Relaxed structures from a DFT study of these cases:
- the reaction HfCl4 → HfCl3* + Cl* on bare Cu(111)
- HfCl4 adsorbed on bare Cu(111)

They can include metastable forms and reference structures, such as a clean host or a free molecule. Learned potentials proposed many of the starting structures, and made any amorphous part.

A slab (Cl4Cu64Hf), relaxed in r2SCAN+rVV10 with the first 32 atoms held:
69
Lattice="10.07 0 0 -5.035 8.7209 0 0 0 25" pbc="T T F"
Cu 0 1.454 6
Cu 2.518 1.454 6
Cu 5.035 1.454 6
Cu 7.552 1.454 6
Cu -1.259 3.634 6
Cu 1.259 3.634 6
Cu 3.776 3.634 6
Cu 6.294 3.634 6
Cu -2.518 5.814 6
Cu 0 5.814 6
Cu 2.518 5.814 6
Cu 5.035 5.814 6
Cu -3.776 7.994 6
Cu -1.259 7.994 6
Cu 1.259 7.994 6
Cu 3.776 7.994 6
Cu 1.259 0.727 8.056
Cu 3.776 0.727 8.056
Cu 6.294 0.727 8.056
Cu 8.811 0.727 8.056
Cu 0 2.907 8.056
Cu 2.518 2.907 8.056
Cu 5.035 2.907 8.056
Cu 7.552 2.907 8.056
Cu -1.259 5.087 8.056
Cu 1.259 5.087 8.056
Cu 3.776 5.087 8.056
Cu 6.294 5.087 8.056
Cu -2.518 7.267 8.056
Cu 0 7.267 8.056
Cu 2.518 7.267 8.056
Cu 5.035 7.267 8.056
Cu 2.509 0.007 10.091
Cu 10.054 0.006 10.114
Cu 1.252 2.191 10.102
Cu 3.77 2.187 10.101
Cu 6.285 2.183 10.094
Cu 8.804 2.18 10.097
Cu 2.513 4.346 10.057
Cu 0.001 4.367 10.105
Cu 5.022 4.373 10.117
Cu 7.544 4.365 10.098
Cu -1.262 6.546 10.103
Cu 6.272 6.538 10.125
Cu 1.234 6.562 10.071
Cu 3.792 6.557 10.109
Cu 0.002 8.718 10.117
Cu 2.506 8.708 10.147
Cu 2.486 5.788 11.993
Cu 0.003 1.49 12.12
Cu 2.506 1.463 12.136
Cu 5.021 1.474 12.115
Cu 7.544 1.482 12.125
Cu -1.261 3.642 12.139
Cu 3.744 3.625 12.144
Cu 6.305 3.623 12.123
Cu -2.512 5.815 12.121
Cu -0.015 5.801 12.142
Cu -3.767 8.012 12.125
Cu -1.294 8.004 12.122
Cu 1.258 3.654 12.175
Cu 5.033 5.804 12.22
Cu 1.228 7.991 12.225
Cu 3.782 8.016 12.214
Hf 2.735 6.241 14.45
Cl 4.94 5.107 14.559
Cl 0.728 7.68 14.59
Cl 4.006 8.308 14.687
Cl 1.756 4.604 15.792

A slab (Cl4Cu64Hf), relaxed in r2SCAN+rVV10 with the first 32 atoms held:
69
Lattice="10.07 0 0 -5.035 8.7209 0 0 0 25" pbc="T T F"
Cu 0 1.454 6
Cu 2.518 1.454 6
Cu 5.035 1.454 6
Cu 7.552 1.454 6
Cu -1.259 3.634 6
Cu 1.259 3.634 6
Cu 3.776 3.634 6
Cu 6.294 3.634 6
Cu -2.518 5.814 6
Cu 0 5.814 6
Cu 2.518 5.814 6
Cu 5.035 5.814 6
Cu -3.776 7.994 6
Cu -1.259 7.994 6
Cu 1.259 7.994 6
Cu 3.776 7.994 6
Cu 1.259 0.727 8.056
Cu 3.776 0.727 8.056
Cu 6.294 0.727 8.056
Cu 8.811 0.727 8.056
Cu 0 2.907 8.056
Cu 2.518 2.907 8.056
Cu 5.035 2.907 8.056
Cu 7.552 2.907 8.056
Cu -1.259 5.087 8.056
Cu 1.259 5.087 8.056
Cu 3.776 5.087 8.056
Cu 6.294 5.087 8.056
Cu -2.518 7.267 8.056
Cu 0 7.267 8.056
Cu 2.518 7.267 8.056
Cu 5.035 7.267 8.056
Cu 2.502 0.005 10.113
Cu 5.026 0.006 10.09
Cu 1.252 2.179 10.097
Cu 3.77 2.19 10.102
Cu 6.288 2.186 10.099
Cu 8.803 2.182 10.093
Cu 5.03 4.346 10.056
Cu -0.008 4.364 10.097
Cu 2.519 4.366 10.104
Cu 7.539 4.373 10.117
Cu -1.28 6.538 10.126
Cu 1.255 6.545 10.101
Cu -3.759 6.557 10.109
Cu 3.752 6.562 10.071
Cu 2.52 8.718 10.118
Cu 5.023 8.707 10.147
Cu 5.004 5.789 11.992
Cu -0.01 1.482 12.123
Cu 2.521 1.491 12.12
Cu 5.024 1.462 12.135
Cu 7.538 1.472 12.115
Cu -1.248 3.622 12.121
Cu 1.256 3.641 12.137
Cu 6.262 3.624 12.14
Cu 0.005 5.814 12.12
Cu 2.502 5.801 12.139
Cu -1.249 8.011 12.124
Cu 1.224 8.003 12.122
Cu 3.775 3.654 12.173
Cu -2.521 5.802 12.223
Cu -3.771 8.016 12.213
Cu 3.744 7.988 12.228
Hf 5.257 6.246 14.444
Cl -2.599 5.134 14.568
Cl 3.256 7.685 14.601
Cl -3.543 8.325 14.665
Cl 4.271 4.587 15.755

A slab (Cl4Cu64Hf), relaxed in r2SCAN+rVV10 with the first 32 atoms held:
69
Lattice="10.07 0 0 -5.035 8.7209 0 0 0 25" pbc="T T F"
Cu 0 1.454 6
Cu 2.518 1.454 6
Cu 5.035 1.454 6
Cu 7.552 1.454 6
Cu -1.259 3.634 6
Cu 1.259 3.634 6
Cu 3.776 3.634 6
Cu 6.294 3.634 6
Cu -2.518 5.814 6
Cu 0 5.814 6
Cu 2.518 5.814 6
Cu 5.035 5.814 6
Cu -3.776 7.994 6
Cu -1.259 7.994 6
Cu 1.259 7.994 6
Cu 3.776 7.994 6
Cu 1.259 0.727 8.056
Cu 3.776 0.727 8.056
Cu 6.294 0.727 8.056
Cu 8.811 0.727 8.056
Cu 0 2.907 8.056
Cu 2.518 2.907 8.056
Cu 5.035 2.907 8.056
Cu 7.552 2.907 8.056
Cu -1.259 5.087 8.056
Cu 1.259 5.087 8.056
Cu 3.776 5.087 8.056
Cu 6.294 5.087 8.056
Cu -2.518 7.267 8.056
Cu 0 7.267 8.056
Cu 2.518 7.267 8.056
Cu 5.035 7.267 8.056
Cu 0 0.007 10.102
Cu 7.547 0.004 10.092
Cu -1.262 2.187 10.102
Cu 1.252 2.182 10.098
Cu 3.77 2.184 10.095
Cu 6.288 2.184 10.099
Cu 7.547 4.348 10.064
Cu -0.013 4.379 10.128
Cu 2.511 4.363 10.097
Cu 5.032 4.377 10.127
Cu 1.243 6.544 10.11
Cu 3.783 6.539 10.126
Cu 6.261 6.548 10.08
Cu -1.25 6.552 10.084
Cu -2.511 8.715 10.122
Cu -0.015 8.718 10.113
Cu -2.551 5.795 12.007
Cu -0.009 1.464 12.131
Cu 2.505 1.464 12.14
Cu 5.029 1.473 12.119
Cu 7.55 1.46 12.14
Cu 1.246 3.629 12.139
Cu 3.751 3.62 12.123
Cu 6.306 3.621 12.138
Cu 2.503 5.81 12.11
Cu -3.782 7.995 12.149
Cu 1.282 8.018 12.114
Cu 3.768 8.018 12.126
Cu -1.283 3.642 12.159
Cu -0.009 5.803 12.2
Cu -1.279 8.007 12.199
Cu 5.025 5.82 12.252
Cl -0.443 7.048 14.339
Hf -2.853 6.204 14.536
Cl 4.895 5.43 14.628
Cl -3.421 8.28 15.446
Cl -2.072 4.42 15.811

A slab (Cl4Cu64Hf), relaxed in r2SCAN+rVV10 with the first 32 atoms held:
69
Lattice="10.07 0 0 -5.035 8.7209 0 0 0 25" pbc="T T F"
Cu 0 1.454 6
Cu 2.518 1.454 6
Cu 5.035 1.454 6
Cu 7.552 1.454 6
Cu -1.259 3.634 6
Cu 1.259 3.634 6
Cu 3.776 3.634 6
Cu 6.294 3.634 6
Cu -2.518 5.814 6
Cu 0 5.814 6
Cu 2.518 5.814 6
Cu 5.035 5.814 6
Cu -3.776 7.994 6
Cu -1.259 7.994 6
Cu 1.259 7.994 6
Cu 3.776 7.994 6
Cu 1.259 0.727 8.056
Cu 3.776 0.727 8.056
Cu 6.294 0.727 8.056
Cu 8.811 0.727 8.056
Cu 0 2.907 8.056
Cu 2.518 2.907 8.056
Cu 5.035 2.907 8.056
Cu 7.552 2.907 8.056
Cu -1.259 5.087 8.056
Cu 1.259 5.087 8.056
Cu 3.776 5.087 8.056
Cu 6.294 5.087 8.056
Cu -2.518 7.267 8.056
Cu 0 7.267 8.056
Cu 2.518 7.267 8.056
Cu 5.035 7.267 8.056
Cu -0.011 0.019 10.126
Cu 2.51 0.004 10.099
Cu 5.032 0.004 10.097
Cu 7.543 0.001 10.085
Cu -1.248 2.175 10.083
Cu 1.236 2.179 10.127
Cu 3.769 2.186 10.098
Cu 6.279 2.201 10.099
Cu -0.007 4.368 10.088
Cu 2.51 4.366 10.096
Cu 5.041 4.356 10.124
Cu 7.527 4.361 10.104
Cu -1.264 6.541 10.097
Cu 1.249 6.547 10.101
Cu 3.768 6.544 10.096
Cu 6.284 6.544 10.098
Cu 5.023 1.441 12.126
Cu 2.526 1.453 12.12
Cu 7.547 1.455 12.08
Cu -1.263 3.637 12.09
Cu 3.747 3.638 12.118
Cu 1.253 3.662 12.129
Cu -2.514 5.83 12.126
Cu -0.01 5.819 12.14
Cu 2.503 5.822 12.139
Cu 5.018 5.837 12.118
Cu -3.771 7.986 12.12
Cu -1.26 7.995 12.139
Cu 1.251 8.003 12.143
Cu 3.747 7.985 12.13
Cu -0.019 1.465 12.246
Cu 6.296 3.632 12.244
Cl 0.215 1.249 14.568
Hf 8.123 2.497 14.579
Cl 5.962 3.747 14.563
Cl -0.928 4.264 15.703
Cl 7.124 0.774 15.785

A slab (Cl4Cu64Hf), relaxed in r2SCAN+rVV10 with the first 32 atoms held:
69
Lattice="10.07 0 0 -5.035 8.7209 0 0 0 25" pbc="T T F"
Cu 0 1.454 6
Cu 2.518 1.454 6
Cu 5.035 1.454 6
Cu 7.552 1.454 6
Cu -1.259 3.634 6
Cu 1.259 3.634 6
Cu 3.776 3.634 6
Cu 6.294 3.634 6
Cu -2.518 5.814 6
Cu 0 5.814 6
Cu 2.518 5.814 6
Cu 5.035 5.814 6
Cu -3.776 7.994 6
Cu -1.259 7.994 6
Cu 1.259 7.994 6
Cu 3.776 7.994 6
Cu 1.259 0.727 8.056
Cu 3.776 0.727 8.056
Cu 6.294 0.727 8.056
Cu 8.811 0.727 8.056
Cu 0 2.907 8.056
Cu 2.518 2.907 8.056
Cu 5.035 2.907 8.056
Cu 7.552 2.907 8.056
Cu -1.259 5.087 8.056
Cu 1.259 5.087 8.056
Cu 3.776 5.087 8.056
Cu 6.294 5.087 8.056
Cu -2.518 7.267 8.056
Cu 0 7.267 8.056
Cu 2.518 7.267 8.056
Cu 5.035 7.267 8.056
Cu 1.218 6.56 10.048
Cu 5.021 0.002 10.097
Cu 10.049 0.002 10.128
Cu -1.264 2.188 10.099
Cu 1.248 2.195 10.123
Cu 3.765 2.18 10.097
Cu 6.285 2.183 10.094
Cu 2.506 4.327 10.05
Cu -2.52 4.365 10.1
Cu 5.026 4.377 10.114
Cu -1.259 6.536 10.123
Cu 6.278 6.535 10.128
Cu 3.808 6.568 10.079
Cu -2.536 8.719 10.091
Cu 2.52 8.717 10.118
Cu 0.016 4.378 10.17
Cu 2.498 5.814 11.896
Cu 2.508 1.435 12.129
Cu -0.018 1.461 12.125
Cu 5.025 1.459 12.118
Cu 7.537 1.479 12.128
Cu -1.271 3.638 12.143
Cu 3.768 3.62 12.11
Cu 6.3 3.625 12.128
Cu -2.53 5.811 12.126
Cu -3.791 7.997 12.137
Cu -1.292 8.013 12.129
Cu 1.23 8.009 12.111
Cu 5.013 5.798 12.247
Cu 1.272 3.632 12.266
Cu -0.006 5.844 12.259
Cu 3.742 7.999 12.255
Hf 2.487 5.806 14.335
Cl 1.815 3.495 14.747
Cl 4.816 5.18 14.726
Cl 0.161 6.434 14.738
Cl 3.16 8.12 14.734

A slab (Cl4Cu64Hf), relaxed in r2SCAN+rVV10 with the first 32 atoms held:
69
Lattice="10.07 0 0 -5.035 8.7209 0 0 0 25" pbc="T T F"
Cu 0 1.454 6
Cu 2.518 1.454 6
Cu 5.035 1.454 6
Cu 7.552 1.454 6
Cu -1.259 3.634 6
Cu 1.259 3.634 6
Cu 3.776 3.634 6
Cu 6.294 3.634 6
Cu -2.518 5.814 6
Cu 0 5.814 6
Cu 2.518 5.814 6
Cu 5.035 5.814 6
Cu -3.776 7.994 6
Cu -1.259 7.994 6
Cu 1.259 7.994 6
Cu 3.776 7.994 6
Cu 1.259 0.727 8.056
Cu 3.776 0.727 8.056
Cu 6.294 0.727 8.056
Cu 8.811 0.727 8.056
Cu 0 2.907 8.056
Cu 2.518 2.907 8.056
Cu 5.035 2.907 8.056
Cu 7.552 2.907 8.056
Cu -1.259 5.087 8.056
Cu 1.259 5.087 8.056
Cu 3.776 5.087 8.056
Cu 6.294 5.087 8.056
Cu -2.518 7.267 8.056
Cu 0 7.267 8.056
Cu 2.518 7.267 8.056
Cu 5.035 7.267 8.056
Cu 2.506 0.004 10.091
Cu 5.027 0 10.102
Cu 10.057 0.001 10.102
Cu 1.245 2.191 10.113
Cu 3.766 2.199 10.126
Cu 6.284 2.184 10.098
Cu 8.806 2.186 10.096
Cu 2.51 4.337 10.109
Cu 0.004 4.376 10.147
Cu 5.016 4.365 10.117
Cu 7.545 4.366 10.093
Cu -1.256 6.539 10.117
Cu 1.227 6.55 10.071
Cu 6.284 6.542 10.099
Cu 3.785 6.552 10.056
Cu 2.512 8.715 10.105
Cu 2.524 5.852 11.994
Cu -0.033 1.431 12.118
Cu 2.506 1.435 12.123
Cu 5.036 1.447 12.12
Cu 7.543 1.45 12.138
Cu -1.291 3.626 12.123
Cu 6.307 3.629 12.122
Cu -2.544 5.816 12.115
Cu 5.025 5.845 12.14
Cu -3.792 7.999 12.136
Cu -1.286 8.018 12.122
Cu 1.261 8.011 12.141
Cu 1.24 3.616 12.212
Cu 3.784 3.641 12.222
Cu -0.013 5.843 12.224
Cu 3.757 7.983 12.174
Hf 2.251 5.398 14.448
Cl 4.318 4.032 14.568
Cl 0.004 6.42 14.59
Cl 1.078 3.266 14.664
Cl 3.178 7.051 15.807

A slab (Cl4Cu64Hf), relaxed in r2SCAN+rVV10 with the first 32 atoms held:
69
Lattice="10.07 0 0 -5.035 8.7209 0 0 0 25" pbc="T T F"
Cu 0 1.454 6
Cu 2.518 1.454 6
Cu 5.035 1.454 6
Cu 7.552 1.454 6
Cu -1.259 3.634 6
Cu 1.259 3.634 6
Cu 3.776 3.634 6
Cu 6.294 3.634 6
Cu -2.518 5.814 6
Cu 0 5.814 6
Cu 2.518 5.814 6
Cu 5.035 5.814 6
Cu -3.776 7.994 6
Cu -1.259 7.994 6
Cu 1.259 7.994 6
Cu 3.776 7.994 6
Cu 1.259 0.727 8.056
Cu 3.776 0.727 8.056
Cu 6.294 0.727 8.056
Cu 8.811 0.727 8.056
Cu 0 2.907 8.056
Cu 2.518 2.907 8.056
Cu 5.035 2.907 8.056
Cu 7.552 2.907 8.056
Cu -1.259 5.087 8.056
Cu 1.259 5.087 8.056
Cu 3.776 5.087 8.056
Cu 6.294 5.087 8.056
Cu -2.518 7.267 8.056
Cu 0 7.267 8.056
Cu 2.518 7.267 8.056
Cu 5.035 7.267 8.056
Cu 2.525 0.008 10.049
Cu 6.283 6.529 10.05
Cu 5.018 0 10.109
Cu 7.548 0 10.096
Cu 10.054 0.014 10.051
Cu -1.257 2.177 10.111
Cu 1.247 2.194 10.134
Cu 3.766 2.185 10.094
Cu 6.286 2.184 10.095
Cu 0 4.368 10.113
Cu 2.505 4.367 10.113
Cu 5.029 4.375 10.11
Cu 7.547 4.367 10.095
Cu -1.254 6.544 10.133
Cu 1.253 6.537 10.113
Cu 3.764 6.534 10.134
Cu -3.784 7.997 11.981
Cu 2.516 1.431 12.135
Cu 5.028 1.461 12.134
Cu 7.54 1.457 12.134
Cu -1.297 3.621 12.108
Cu 3.797 3.62 12.111
Cu 6.287 3.635 12.136
Cu -2.551 5.825 12.132
Cu 1.25 8.033 12.106
Cu 3.786 8.018 12.13
Cu -0.007 1.426 12.191
Cu 1.253 3.587 12.18
Cu -0.053 5.842 12.178
Cu 2.553 5.846 12.18
Cu 5.054 5.836 12.194
Cu -1.296 8.013 12.192
Cl 1.249 5.095 13.992
Hf -3.766 7.987 14.465
Cl 0.284 1.229 15.236
Cl -1.578 7.862 15.246
Cl 5.095 6.162 15.251
